Relaxed structures from a DFT study of an adatom of O on free-standing monolayer WS2 (2H) under 2% biaxial tension

They can include metastable forms and reference structures, such as a clean host or a free molecule. Learned potentials proposed many of the starting structures, and made any amorphous part.

A slab (OS72W36, charge +2), relaxed in r2SCAN+rVV10:
109
Lattice="19.4003 0 0 -9.7001 16.8011 0 0 0 19" pbc="T T F"
S 3.249 1.875 7.74
S 6.485 1.873 7.711
S 9.717 1.873 7.719
S 1.617 4.684 7.737
S 4.865 4.679 7.711
S 8.104 4.678 7.717
S 11.336 4.674 7.743
S -0.014 7.457 7.741
S 3.23 7.472 7.714
S 6.481 7.477 7.719
S 9.716 7.479 7.743
S -1.633 10.257 7.741
S 1.601 10.26 7.723
S 4.839 10.26 7.722
S -3.248 13.059 7.741
S -0.014 13.057 7.723
S 3.222 13.06 7.742
S -4.835 15.859 7.737
S -1.613 15.861 7.714
S 1.606 15.861 7.722
S 0.02 1.849 7.839
S 16.184 1.84 7.828
S 12.955 1.873 7.761
S -1.617 4.63 7.798
S 14.564 4.656 7.778
S -3.239 7.453 7.763
S 12.938 7.469 7.762
S -4.864 10.268 7.763
S 8.1 10.282 7.761
S 11.315 10.284 7.778
S -6.498 13.084 7.798
S 6.446 13.061 7.778
S 9.686 13.095 7.828
S -8.088 15.893 7.839
S 4.835 15.852 7.778
S 8.128 15.893 8.062
W 3.297 0.015 9.298
W 6.489 0.006 9.256
W 9.694 0.001 9.254
W 1.662 2.847 9.298
W 4.88 2.817 9.255
W 8.097 2.807 9.252
W 11.318 2.803 9.277
W 14.558 2.799 9.329
W -3.233 5.598 9.317
W 0.01 5.607 9.296
W 3.251 5.615 9.256
W 6.48 5.608 9.252
W 9.709 5.605 9.271
W 12.938 5.6 9.299
W -4.848 8.401 9.302
W -1.619 8.397 9.288
W 1.612 8.398 9.264
W 4.848 8.393 9.254
W 8.087 8.399 9.277
W 11.32 8.404 9.299
W -6.468 11.201 9.317
W -3.237 11.199 9.288
W -0.01 11.194 9.268
W 3.215 11.183 9.266
W 6.439 11.168 9.284
W 9.703 11.207 9.329
W -4.839 14.005 9.295
W -1.621 13.998 9.264
W 1.593 13.993 9.266
W 4.814 13.979 9.307
W 3.192 16.792 9.284
W -1.596 2.789 9.375
W 8.018 13.905 9.395
W -8.082 14.023 9.375
W 6.352 16.792 9.395
W 0.133 0.076 9.485
S 3.298 1.903 10.821
S 6.492 1.878 10.793
S 9.695 1.867 10.799
S 12.906 1.863 10.832
S 1.659 4.715 10.823
S 4.873 4.682 10.793
S 8.088 4.669 10.797
S 11.31 4.665 10.821
S -3.229 7.474 10.841
S 0.008 7.477 10.822
S 3.24 7.471 10.798
S 6.465 7.461 10.799
S 9.696 7.461 10.821
S 12.933 7.466 10.837
S 4.82 10.233 10.809
S 8.067 10.244 10.832
S -4.841 10.267 10.841
S -1.615 10.268 10.819
S 1.604 10.257 10.806
S 3.186 13.039 10.816
S -3.22 13.069 10.822
S -0.014 13.061 10.806
S -4.786 15.879 10.823
S -1.61 15.87 10.798
S 1.572 15.858 10.809
S 16.155 1.866 10.903
S 0.112 2.007 10.903
S -1.603 4.692 10.861
S 14.544 4.674 10.854
S 11.32 10.258 10.854
S 6.373 12.955 10.874
S -6.438 13.066 10.861
S 9.694 13.056 10.903
S 4.707 15.842 10.874
S -7.905 15.894 10.903
S 7.578 15.575 11.132
O 8.937 16.358 11.289

A slab (OS72W36, charge +2), relaxed in r2SCAN+rVV10:
109
Lattice="19.4003 0 0 -9.7001 16.8011 0 0 0 19" pbc="T T F"
S 0.007 1.86 7.841
S 3.247 1.885 7.783
S 6.479 1.876 7.766
S 9.703 1.874 7.771
S 12.925 1.873 7.801
S 16.149 1.878 7.83
S -1.619 4.637 7.835
S 1.616 4.669 7.804
S 4.857 4.684 7.776
S 8.089 4.681 7.772
S 11.314 4.68 7.782
S 14.544 4.682 7.8
S -3.234 7.46 7.805
S -0.003 7.457 7.802
S 3.233 7.469 7.79
S 6.471 7.48 7.791
S 9.701 7.484 7.797
S 12.93 7.479 7.798
S -4.853 10.265 7.808
S -1.615 10.257 7.797
S 1.618 10.262 7.803
S 4.857 10.274 7.822
S 8.092 10.289 7.842
S 11.3 10.285 7.833
S -6.458 13.052 7.829
S -3.227 13.056 7.792
S 0.01 13.059 7.793
S 3.238 13.058 7.827
S -8.055 15.858 7.847
S -4.814 15.858 7.772
S -1.6 15.859 7.768
S 1.614 15.865 7.794
S 6.501 13.099 7.936
S 4.821 15.845 7.852
S 9.66 13.122 7.963
S 8.056 15.878 8.074
W 3.301 0.01 9.326
W 6.497 0.003 9.309
W 9.693 0.007 9.32
W 4.87 2.818 9.315
W 8.088 2.81 9.311
W 11.302 2.813 9.327
W 3.241 5.603 9.331
W 6.475 5.604 9.322
W 9.697 5.608 9.326
W 12.922 5.612 9.337
W -4.85 8.4 9.347
W -1.618 8.394 9.345
W 1.617 8.391 9.341
W 4.847 8.39 9.341
W -3.225 11.193 9.342
W -0.002 11.196 9.341
W -4.826 14.007 9.342
W -1.609 14 9.327
W 1.607 13.998 9.35
W 12.891 0.01 9.359
W 0.137 0.069 9.425
W 16.017 0.078 9.432
W 1.643 2.809 9.354
W 14.524 2.83 9.354
W 17.771 2.779 9.398
W 0.004 5.6 9.353
W 16.161 5.6 9.354
W 8.082 8.397 9.352
W 11.317 8.399 9.351
W -6.461 11.19 9.369
W 3.222 11.187 9.363
W 6.458 11.167 9.401
W 9.701 11.192 9.414
W -8.015 13.976 9.407
W 4.805 13.97 9.416
W 8.016 13.974 9.614
O 8.949 15.695 10.84
S 0.037 1.907 10.935
S 3.285 1.885 10.874
S 6.484 1.874 10.852
S 9.687 1.877 10.863
S 12.892 1.896 10.888
S 16.103 1.942 10.946
S -1.617 4.677 10.904
S 1.638 4.681 10.887
S 4.867 4.672 10.867
S 8.085 4.667 10.864
S 11.302 4.675 10.874
S 14.527 4.694 10.894
S -3.233 7.468 10.892
S 0.001 7.466 10.89
S 3.233 7.457 10.883
S 6.464 7.451 10.882
S 9.699 7.455 10.886
S 12.932 7.466 10.889
S 4.822 10.223 10.911
S 8.081 10.222 10.935
S 11.333 10.241 10.92
S -4.832 10.257 10.897
S -1.614 10.261 10.887
S 1.6 10.251 10.891
S -6.406 13.046 10.92
S 3.176 13.038 10.926
S -3.213 13.067 10.878
S -0.012 13.064 10.883
S -7.9 15.885 10.913
S -4.785 15.882 10.869
S -1.609 15.872 10.864
S 1.571 15.875 10.886
S 6.361 12.936 11.009
S 9.75 13.008 11.009
S 4.707 15.854 10.967
S 7.375 15.758 11.234

A slab (OS72W36, charge +2), relaxed in r2SCAN+rVV10:
109
Lattice="19.4003 0 0 -9.7001 16.8011 0 0 0 19" pbc="T T F"
S 0.006 1.893 7.28
S 3.237 1.868 7.304
S 6.468 1.866 7.31
S 9.699 1.866 7.311
S 12.93 1.868 7.305
S 16.161 1.893 7.281
S -1.617 4.676 7.306
S 1.62 4.674 7.306
S 4.851 4.668 7.31
S 8.084 4.666 7.312
S 11.316 4.667 7.311
S 14.547 4.674 7.306
S -3.234 7.469 7.313
S 0 7.47 7.313
S 3.233 7.467 7.313
S 6.466 7.465 7.311
S 9.701 7.465 7.311
S 12.934 7.467 7.313
S -4.848 10.265 7.313
S -1.617 10.266 7.316
S 1.614 10.265 7.313
S 4.845 10.261 7.307
S 8.083 10.263 7.305
S 11.322 10.26 7.306
S 6.447 13.049 7.281
S 9.721 13.049 7.281
S -6.458 13.062 7.306
S -3.231 13.065 7.313
S -0.002 13.065 7.313
S 3.225 13.062 7.307
S -8.057 15.858 7.28
S -4.842 15.865 7.306
S -1.616 15.866 7.313
S 1.609 15.865 7.306
S 4.825 15.858 7.281
S 8.084 15.867 7.316
W 0.042 0.023 8.805
W 6.467 0 8.849
W 9.7 -0.001 8.849
W 16.127 0.023 8.806
W -1.617 2.8 8.832
W 1.615 2.805 8.837
W 4.851 2.8 8.846
W 8.084 2.799 8.849
W 11.316 2.8 8.847
W 14.553 2.804 8.838
W -3.235 5.601 8.847
W 0.002 5.601 8.847
W 3.234 5.6 8.849
W 6.467 5.6 8.849
W 9.7 5.6 8.85
W 12.933 5.6 8.849
W 4.85 8.4 8.849
W 8.083 8.399 8.847
W 11.317 8.4 8.849
W -6.466 11.198 8.848
W 3.233 11.198 8.848
W 6.462 11.2 8.839
W 9.706 11.2 8.839
W -8.083 14 8.832
W -4.848 14.001 8.847
W 1.615 14.001 8.848
W 4.85 14 8.833
W 8.084 13.954 8.807
W -6.463 16.796 8.838
W 3.23 16.796 8.839
W -4.85 8.4 8.852
W -1.617 8.399 8.852
W 1.616 8.4 8.852
W -3.234 11.2 8.853
W 0 11.2 8.853
W -1.617 14 8.852
S 8.086 15.869 10.251
S -0.001 1.86 10.371
S 3.23 1.864 10.377
S 6.465 1.866 10.386
S 9.701 1.866 10.387
S 12.937 1.864 10.378
S 16.169 1.86 10.371
S -1.617 4.659 10.379
S 1.616 4.664 10.384
S 4.85 4.665 10.386
S 8.083 4.666 10.387
S 11.317 4.665 10.387
S 14.551 4.664 10.385
S -3.233 7.464 10.389
S 0 7.464 10.389
S 3.234 7.466 10.388
S 6.468 7.467 10.387
S 9.699 7.467 10.387
S 12.933 7.466 10.388
S -4.852 10.267 10.389
S -1.617 10.266 10.391
S 1.618 10.267 10.389
S 4.852 10.268 10.385
S 8.084 10.271 10.378
S 11.315 10.269 10.385
S -6.472 13.07 10.379
S -3.235 13.068 10.389
S 0.002 13.068 10.389
S 3.239 13.07 10.38
S 6.472 13.072 10.372
S 9.696 13.072 10.372
S -8.089 15.869 10.371
S -4.853 15.868 10.384
S -1.617 15.868 10.388
S 1.619 15.867 10.385
S 4.857 15.869 10.372
O 8.089 15.872 11.72

A slab (OS72W36), relaxed in r2SCAN+rVV10:
109
Lattice="19.4003 0 0 -9.7001 16.8011 0 0 0 19" pbc="T T F"
S 0.004 1.891 7.274
S 3.236 1.868 7.293
S 6.468 1.867 7.296
S 9.699 1.866 7.296
S 12.931 1.867 7.294
S 16.163 1.89 7.274
S -1.616 4.675 7.294
S 1.619 4.674 7.294
S 4.851 4.668 7.296
S 8.084 4.667 7.297
S 11.316 4.667 7.296
S 14.548 4.673 7.294
S -3.233 7.47 7.298
S 0 7.47 7.298
S 3.233 7.467 7.298
S 6.467 7.466 7.296
S 9.701 7.466 7.296
S 12.935 7.467 7.298
S -4.847 10.265 7.298
S -1.616 10.267 7.3
S 1.614 10.266 7.298
S 4.845 10.262 7.294
S 8.084 10.264 7.294
S 11.322 10.262 7.294
S -6.459 13.063 7.294
S -3.231 13.065 7.298
S -0.002 13.065 7.298
S 3.226 13.063 7.295
S 6.448 13.052 7.275
S 9.719 13.052 7.274
S -8.06 15.859 7.274
S -4.842 15.866 7.294
S -1.616 15.866 7.298
S 1.61 15.866 7.294
S 4.828 15.859 7.275
S 8.084 15.868 7.305
W 0.038 0.021 8.806
W 6.468 0 8.839
W 9.7 0 8.839
W 16.13 0.021 8.807
W -1.616 2.802 8.827
W 1.615 2.805 8.83
W 4.851 2.8 8.836
W 8.084 2.8 8.839
W 11.316 2.8 8.837
W 14.553 2.805 8.831
W -3.235 5.603 8.838
W 0.002 5.603 8.838
W 3.234 5.601 8.839
W 6.467 5.6 8.839
W 9.7 5.6 8.839
W 12.933 5.6 8.839
W -4.849 8.4 8.841
W -1.616 8.4 8.841
W 1.616 8.401 8.841
W 4.85 8.399 8.839
W 8.084 8.399 8.837
W 11.317 8.399 8.839
W -6.465 11.198 8.838
W -3.233 11.2 8.841
W 0 11.2 8.841
W 3.232 11.198 8.838
W 6.461 11.2 8.831
W 9.706 11.2 8.831
W -8.081 14 8.827
W -4.846 14 8.838
W -1.616 14 8.841
W 1.614 14 8.838
W 4.849 13.999 8.828
W 8.084 13.958 8.807
W -6.463 16.796 8.83
W 3.23 16.796 8.831
S 8.085 15.868 10.252
S 0 1.864 10.37
S 3.232 1.865 10.373
S 6.466 1.867 10.38
S 9.701 1.867 10.38
S 12.936 1.865 10.373
S 16.168 1.865 10.37
S -1.616 4.664 10.375
S 1.617 4.666 10.379
S 4.85 4.666 10.38
S 8.084 4.667 10.38
S 11.317 4.666 10.38
S 14.55 4.666 10.379
S -3.233 7.466 10.383
S 0 7.466 10.383
S 3.234 7.466 10.381
S 6.468 7.467 10.38
S 9.7 7.467 10.38
S 12.933 7.466 10.382
S -4.85 10.267 10.383
S -1.617 10.267 10.383
S 1.617 10.267 10.383
S 4.85 10.267 10.379
S 8.084 10.27 10.373
S 11.317 10.267 10.379
S -6.468 13.068 10.375
S -3.233 13.067 10.383
S 0 13.067 10.383
S 3.236 13.068 10.376
S 6.469 13.069 10.37
S 9.699 13.069 10.37
S -8.085 15.868 10.37
S -4.85 15.867 10.379
S -1.617 15.868 10.381
S 1.617 15.867 10.379
S 4.853 15.868 10.37
O 8.087 15.869 11.726

A slab (OS72W36), relaxed in r2SCAN+rVV10:
109
Lattice="19.4003 0 0 -9.7001 16.8011 0 0 0 19" pbc="T T F"
S 3.25 1.874 7.735
S 6.485 1.872 7.707
S 9.718 1.873 7.714
S 1.618 4.681 7.733
S 4.866 4.677 7.707
S 8.105 4.677 7.713
S 11.337 4.673 7.737
S -0.012 7.455 7.736
S 3.231 7.471 7.71
S 6.483 7.476 7.714
S 9.718 7.478 7.737
S -1.632 10.256 7.735
S 1.603 10.259 7.717
S 4.842 10.261 7.716
S -3.248 13.059 7.736
S -0.012 13.056 7.717
S 3.226 13.061 7.736
S -4.835 15.858 7.732
S -1.612 15.86 7.71
S 1.609 15.86 7.716
S 0.02 1.845 7.832
S 16.186 1.838 7.822
S 12.957 1.873 7.755
S -1.616 4.627 7.793
S 14.566 4.655 7.771
S -3.237 7.452 7.756
S 12.94 7.468 7.756
S -4.863 10.268 7.756
S 8.102 10.281 7.755
S 11.316 10.283 7.771
S -6.499 13.085 7.793
S 6.45 13.063 7.769
S 9.687 13.095 7.822
S -8.09 15.892 7.832
S 4.84 15.852 7.769
S 8.132 15.893 8.044
W 3.296 0.013 9.298
W 6.489 0.005 9.255
W 9.697 0 9.253
W 1.661 2.844 9.298
W 4.88 2.815 9.255
W 8.099 2.806 9.251
W 11.32 2.803 9.275
W 14.558 2.799 9.327
W -3.231 5.597 9.314
W 0.01 5.606 9.294
W 3.251 5.614 9.255
W 6.481 5.607 9.251
W 9.711 5.604 9.27
W 12.94 5.599 9.297
W -4.847 8.4 9.298
W -1.618 8.396 9.284
W 1.613 8.397 9.262
W 4.85 8.394 9.253
W 8.09 8.399 9.275
W 11.321 8.403 9.297
W -6.466 11.201 9.314
W -3.236 11.198 9.284
W -0.009 11.193 9.265
W 3.217 11.183 9.263
W 6.442 11.17 9.282
W 9.705 11.205 9.327
W -4.838 14.003 9.294
W -1.619 13.996 9.262
W 1.596 13.992 9.263
W 4.818 13.98 9.305
W 3.197 16.791 9.282
W -1.597 2.787 9.374
W 8.021 13.905 9.392
W -8.083 14.021 9.374
W 6.355 16.791 9.392
W 0.136 0.076 9.486
S 3.297 1.901 10.823
S 6.492 1.877 10.795
S 9.697 1.865 10.801
S 12.909 1.863 10.833
S 1.659 4.714 10.825
S 4.873 4.681 10.795
S 8.09 4.668 10.798
S 11.312 4.665 10.822
S -3.228 7.474 10.841
S 0.009 7.476 10.823
S 3.24 7.471 10.799
S 6.466 7.462 10.801
S 9.698 7.461 10.822
S 12.936 7.466 10.838
S 4.822 10.234 10.809
S 8.07 10.245 10.833
S -4.84 10.265 10.841
S -1.614 10.266 10.82
S 1.605 10.257 10.806
S 3.189 13.039 10.817
S -3.219 13.067 10.823
S -0.012 13.059 10.806
S -4.786 15.877 10.825
S -1.608 15.868 10.799
S 1.577 15.857 10.809
S 16.155 1.866 10.906
S 0.11 2.007 10.906
S -1.603 4.691 10.865
S 14.546 4.674 10.856
S 11.323 10.257 10.856
S 6.377 12.956 10.875
S -6.437 13.064 10.865
S 9.696 13.055 10.906
S 4.711 15.842 10.875
S -7.905 15.89 10.906
S 7.575 15.572 11.13
O 8.934 16.356 11.293

A slab (OS72W36, charge +1, net moment 1 μB), relaxed in r2SCAN+rVV10:
109
Lattice="19.4003 0 0 -9.7001 16.8011 0 0 0 19" pbc="T T F"
S 3.249 1.875 7.739
S 6.484 1.873 7.71
S 9.716 1.873 7.716
S 1.617 4.682 7.735
S 4.864 4.678 7.709
S 8.103 4.678 7.714
S 11.335 4.673 7.738
S -0.013 7.457 7.737
S 3.23 7.472 7.712
S 6.481 7.477 7.716
S 9.715 7.479 7.738
S -1.632 10.258 7.736
S 1.602 10.26 7.719
S 4.839 10.261 7.718
S -3.248 13.06 7.737
S -0.013 13.057 7.719
S 3.223 13.061 7.738
S -4.836 15.86 7.735
S -1.614 15.861 7.712
S 1.606 15.861 7.718
S 0.02 1.847 7.837
S 16.184 1.84 7.823
S 12.954 1.873 7.756
S -1.617 4.629 7.794
S 14.564 4.656 7.772
S -3.238 7.453 7.757
S 12.938 7.469 7.756
S -4.864 10.269 7.757
S 8.1 10.281 7.756
S 11.314 10.284 7.772
S -6.499 13.085 7.794
S 6.447 13.061 7.772
S 9.686 13.095 7.823
S -8.09 15.894 7.837
S 4.836 15.852 7.772
S 8.13 15.894 8.053
W 3.296 0.014 9.298
W 6.489 0.006 9.256
W 9.694 0.001 9.253
W 1.661 2.846 9.298
W 4.879 2.816 9.255
W 8.097 2.807 9.251
W 11.318 2.804 9.274
W 14.557 2.799 9.326
W -3.232 5.599 9.313
W 0.009 5.607 9.293
W 3.25 5.615 9.256
W 6.48 5.608 9.251
W 9.709 5.605 9.269
W 12.938 5.6 9.295
W -4.848 8.401 9.297
W -1.619 8.397 9.284
W 1.612 8.398 9.262
W 4.848 8.394 9.253
W 8.088 8.399 9.274
W 11.32 8.404 9.295
W -6.467 11.201 9.313
W -3.237 11.199 9.284
W -0.01 11.194 9.265
W 3.215 11.183 9.264
W 6.44 11.169 9.282
W 9.704 11.206 9.326
W -4.839 14.004 9.293
W -1.621 13.997 9.262
W 1.593 13.993 9.264
W 4.815 13.98 9.305
W 3.193 16.792 9.282
W -1.598 2.789 9.373
W 8.018 13.905 9.391
W -8.083 14.022 9.374
W 6.352 16.792 9.391
W 0.132 0.075 9.487
S 3.296 1.902 10.822
S 6.492 1.878 10.794
S 9.696 1.867 10.799
S 12.907 1.864 10.831
S 1.658 4.716 10.824
S 4.873 4.682 10.794
S 8.088 4.669 10.797
S 11.311 4.666 10.82
S -3.229 7.475 10.838
S 0.007 7.478 10.821
S 3.239 7.472 10.798
S 6.465 7.462 10.799
S 9.697 7.461 10.82
S 12.934 7.467 10.835
S 4.82 10.234 10.808
S 8.068 10.245 10.831
S -4.841 10.266 10.838
S -1.615 10.267 10.818
S 1.604 10.258 10.805
S 3.187 13.04 10.816
S -3.22 13.068 10.821
S -0.014 13.06 10.805
S -4.786 15.878 10.824
S -1.609 15.869 10.798
S 1.574 15.858 10.808
S 16.154 1.866 10.902
S 0.109 2.008 10.904
S -1.604 4.693 10.861
S 14.544 4.675 10.852
S 11.321 10.257 10.853
S 6.375 12.956 10.873
S -6.438 13.065 10.861
S 9.693 13.056 10.902
S 4.708 15.843 10.873
S -7.906 15.891 10.905
S 7.574 15.573 11.129
O 8.933 16.355 11.291

A slab (OS72W36, charge +1, net moment 1 μB), relaxed in r2SCAN+rVV10:
109
Lattice="19.4003 0 0 -9.7001 16.8011 0 0 0 19" pbc="T T F"
S 0.005 1.892 7.277
S 3.236 1.868 7.299
S 6.468 1.866 7.303
S 9.699 1.866 7.304
S 12.931 1.867 7.3
S 16.162 1.891 7.278
S -1.617 4.675 7.3
S 1.619 4.674 7.3
S 4.851 4.667 7.304
S 8.084 4.666 7.305
S 11.316 4.667 7.304
S 14.548 4.673 7.3
S -3.234 7.469 7.306
S 0 7.469 7.306
S 3.233 7.467 7.306
S 6.466 7.466 7.304
S 9.7 7.465 7.304
S 12.934 7.467 7.306
S -4.848 10.265 7.306
S -1.617 10.267 7.308
S 1.614 10.265 7.306
S 4.845 10.261 7.301
S 8.083 10.264 7.3
S 11.322 10.261 7.301
S -6.459 13.062 7.3
S -3.231 13.065 7.306
S -0.002 13.065 7.306
S 3.226 13.062 7.301
S 6.448 13.051 7.278
S 9.719 13.05 7.278
S -8.059 15.858 7.277
S -4.842 15.865 7.3
S -1.616 15.866 7.306
S 1.61 15.865 7.301
S 4.826 15.858 7.278
S 8.084 15.867 7.311
W 0.04 0.022 8.805
W 6.467 0 8.844
W 9.7 -0.001 8.844
W 16.129 0.022 8.807
W -1.617 2.801 8.83
W 1.614 2.805 8.834
W 4.851 2.8 8.841
W 8.083 2.799 8.844
W 11.316 2.8 8.842
W 14.553 2.804 8.835
W -3.235 5.602 8.843
W 0.002 5.602 8.843
W 3.234 5.6 8.844
W 6.467 5.6 8.844
W 9.7 5.6 8.845
W 12.933 5.6 8.844
W -4.85 8.4 8.847
W -1.617 8.4 8.847
W 1.616 8.4 8.846
W 4.85 8.399 8.844
W 8.083 8.399 8.842
W 11.317 8.399 8.844
W -6.466 11.198 8.843
W -3.233 11.2 8.847
W 0 11.2 8.847
W 3.232 11.198 8.843
W 6.461 11.2 8.835
W 9.706 11.2 8.835
W -8.082 14 8.83
W -4.847 14 8.842
W -1.617 14 8.846
W 1.614 14 8.843
W 4.849 14 8.831
W 8.084 13.956 8.807
W -6.463 16.796 8.834
W 3.231 16.796 8.835
S 8.086 15.869 10.252
S -0.001 1.862 10.37
S 3.231 1.864 10.375
S 6.466 1.866 10.383
S 9.701 1.866 10.384
S 12.937 1.864 10.376
S 16.168 1.862 10.371
S -1.617 4.662 10.377
S 1.616 4.665 10.382
S 4.85 4.665 10.383
S 8.083 4.666 10.384
S 11.317 4.665 10.384
S 14.551 4.665 10.382
S -3.233 7.465 10.386
S 0 7.465 10.386
S 3.234 7.466 10.385
S 6.468 7.467 10.384
S 9.699 7.467 10.384
S 12.933 7.466 10.385
S -4.851 10.267 10.386
S -1.617 10.266 10.387
S 1.618 10.267 10.386
S 4.851 10.268 10.382
S 8.084 10.27 10.376
S 11.316 10.268 10.382
S -6.471 13.069 10.377
S -3.235 13.067 10.386
S 0.001 13.067 10.386
S 3.237 13.069 10.378
S 6.47 13.07 10.372
S 9.698 13.07 10.371
S -8.087 15.869 10.37
S -4.852 15.867 10.381
S -1.617 15.868 10.385
S 1.618 15.867 10.382
S 4.855 15.868 10.371
O 8.09 15.873 11.723

A slab (OS72W36), relaxed in HSE06:
109
Lattice="19.3326 0 0 -9.6663 16.7425 0 0 0 19" pbc="T T F"
S 0.004 1.883 7.279
S 3.225 1.862 7.297
S 6.446 1.86 7.3
S 9.665 1.86 7.3
S 12.886 1.862 7.298
S 16.107 1.883 7.28
S -1.611 4.659 7.298
S 1.613 4.658 7.297
S 4.834 4.652 7.3
S 8.056 4.651 7.301
S 11.277 4.652 7.3
S 14.498 4.658 7.298
S -3.221 7.444 7.302
S 0 7.444 7.302
S 3.221 7.442 7.302
S 6.444 7.44 7.3
S 9.667 7.44 7.3
S 12.89 7.442 7.302
S -4.83 10.23 7.302
S -1.611 10.232 7.304
S 1.609 10.23 7.302
S 4.828 10.226 7.298
S 8.056 10.229 7.297
S 11.283 10.226 7.297
S -6.437 13.018 7.298
S -3.219 13.02 7.302
S -0.002 13.02 7.302
S 3.215 13.018 7.299
S 6.427 13.007 7.28
S 9.685 13.007 7.28
S -8.033 15.804 7.279
S -4.825 15.81 7.297
S -1.611 15.811 7.302
S 1.604 15.81 7.298
S 4.811 15.804 7.28
S 8.055 15.812 7.314
W 0.037 0.021 8.809
W 6.446 0 8.838
W 9.666 0 8.838
W 16.075 0.021 8.81
W -1.611 2.792 8.827
W 1.609 2.796 8.83
W 4.835 2.791 8.836
W 8.056 2.79 8.838
W 11.277 2.791 8.836
W 14.502 2.796 8.83
W -3.223 5.584 8.837
W 0.002 5.584 8.837
W 3.223 5.582 8.838
W 6.444 5.581 8.838
W 9.667 5.581 8.838
W 12.888 5.582 8.838
W -4.832 8.372 8.84
W -1.611 8.372 8.841
W 1.611 8.372 8.84
W 4.833 8.37 8.838
W 8.056 8.37 8.836
W 11.278 8.37 8.838
W -6.442 11.159 8.837
W -3.222 11.162 8.841
W 0 11.162 8.841
W 3.221 11.159 8.837
W 6.438 11.161 8.83
W 9.673 11.161 8.83
W 8.056 13.91 8.81
W -8.053 13.951 8.827
W -4.829 13.952 8.837
W -1.611 13.951 8.84
W 1.608 13.952 8.837
W 4.832 13.951 8.828
W -6.44 16.738 8.83
W 3.218 16.738 8.83
S 8.056 15.812 10.254
S 0.002 1.861 10.365
S 3.221 1.859 10.367
S 6.444 1.861 10.375
S 9.667 1.861 10.375
S 12.891 1.859 10.368
S 16.11 1.861 10.365
S -1.611 4.649 10.37
S 4.834 4.65 10.374
S 11.278 4.65 10.375
S 1.612 4.651 10.373
S 8.056 4.651 10.375
S 14.499 4.651 10.373
S -3.222 7.441 10.377
S 0 7.441 10.377
S 3.223 7.441 10.376
S 6.445 7.441 10.375
S 9.666 7.441 10.374
S 12.888 7.441 10.376
S -4.833 10.232 10.377
S -1.611 10.231 10.378
S 1.612 10.232 10.377
S 4.833 10.231 10.373
S 8.056 10.234 10.368
S 11.278 10.231 10.373
S -6.446 13.023 10.37
S -3.222 13.022 10.377
S 0.001 13.022 10.377
S 3.224 13.023 10.37
S 6.445 13.021 10.365
S 9.667 13.021 10.365
S -8.054 15.813 10.365
S -4.832 15.812 10.373
S -1.611 15.813 10.376
S 1.611 15.812 10.374
S 4.833 15.813 10.365
O 8.056 15.812 11.721

A slab (OS72W36, charge -1, net moment 1 μB), relaxed in r2SCAN+rVV10:
109
Lattice="19.4003 0 0 -9.7001 16.8011 0 0 0 19" pbc="T T F"
S 3.254 1.876 7.746
S 6.49 1.872 7.718
S 9.721 1.874 7.726
S 1.62 4.683 7.744
S 4.868 4.681 7.718
S 8.107 4.678 7.725
S -0.014 7.456 7.748
S 3.231 7.473 7.72
S 6.485 7.478 7.726
S -1.634 10.255 7.746
S 1.601 10.258 7.728
S 4.839 10.261 7.726
S -3.248 13.058 7.748
S -0.014 13.055 7.727
S 3.222 13.058 7.747
S -4.832 15.859 7.744
S -1.611 15.859 7.719
S 1.607 15.858 7.726
S 16.19 1.835 7.84
S 0.025 1.852 7.843
S 12.958 1.87 7.77
S -1.617 4.627 7.806
S 11.339 4.673 7.751
S 14.567 4.653 7.787
S -3.238 7.451 7.77
S 9.719 7.48 7.751
S 12.939 7.468 7.77
S -4.865 10.268 7.77
S 8.101 10.284 7.77
S 11.315 10.285 7.787
S -6.5 13.084 7.807
S 6.444 13.06 7.78
S 9.686 13.1 7.84
S 4.834 15.848 7.78
S -8.081 15.893 7.843
S 8.131 15.893 8.08
W 3.302 0.016 9.306
W 6.494 0.004 9.263
W 1.666 2.848 9.306
W 4.884 2.817 9.263
W 8.101 2.806 9.26
W 11.323 2.802 9.286
W 14.56 2.796 9.34
W -3.228 5.597 9.326
W 0.01 5.606 9.303
W 3.252 5.618 9.263
W 6.483 5.609 9.26
W 9.713 5.605 9.281
W 12.941 5.598 9.309
W -4.847 8.4 9.309
W -1.62 8.396 9.294
W 1.614 8.397 9.27
W 4.848 8.394 9.262
W 8.091 8.401 9.286
W 11.321 8.404 9.309
W -6.465 11.203 9.326
W -3.236 11.197 9.294
W -0.011 11.192 9.273
W 3.214 11.181 9.272
W 6.435 11.169 9.292
W 9.704 11.208 9.34
W -4.838 14.003 9.304
W -1.619 13.996 9.27
W 1.592 13.99 9.272
W 4.814 13.978 9.315
W -0.004 16.799 9.261
W 3.192 16.785 9.292
W -1.59 2.789 9.387
W 8.008 13.89 9.409
W -8.078 14.026 9.387
W 6.334 16.788 9.409
W 0.154 0.086 9.491
S 3.301 1.904 10.828
S 6.496 1.877 10.8
S 9.699 1.865 10.807
S 12.909 1.858 10.841
S 1.662 4.716 10.831
S 4.875 4.683 10.8
S 8.09 4.668 10.805
S 11.314 4.664 10.831
S 0.009 7.477 10.829
S 3.239 7.472 10.806
S 6.467 7.463 10.807
S 9.698 7.462 10.831
S 12.935 7.466 10.848
S 4.818 10.233 10.817
S 8.066 10.247 10.841
S -4.839 10.266 10.85
S -1.615 10.266 10.827
S 1.603 10.256 10.812
S 3.183 13.036 10.824
S -3.218 13.066 10.829
S -0.015 13.058 10.812
S -4.782 15.879 10.831
S -1.608 15.867 10.806
S 1.572 15.853 10.816
S 16.161 1.865 10.918
S 0.118 2.011 10.914
S -1.601 4.692 10.874
S 14.548 4.673 10.865
S -3.227 7.474 10.85
S 11.323 10.258 10.865
S 6.366 12.951 10.889
S -6.435 13.065 10.874
S 9.697 13.06 10.918
S 4.7 15.835 10.889
S -7.897 15.894 10.914
S 7.567 15.568 11.134
O 8.928 16.353 11.282
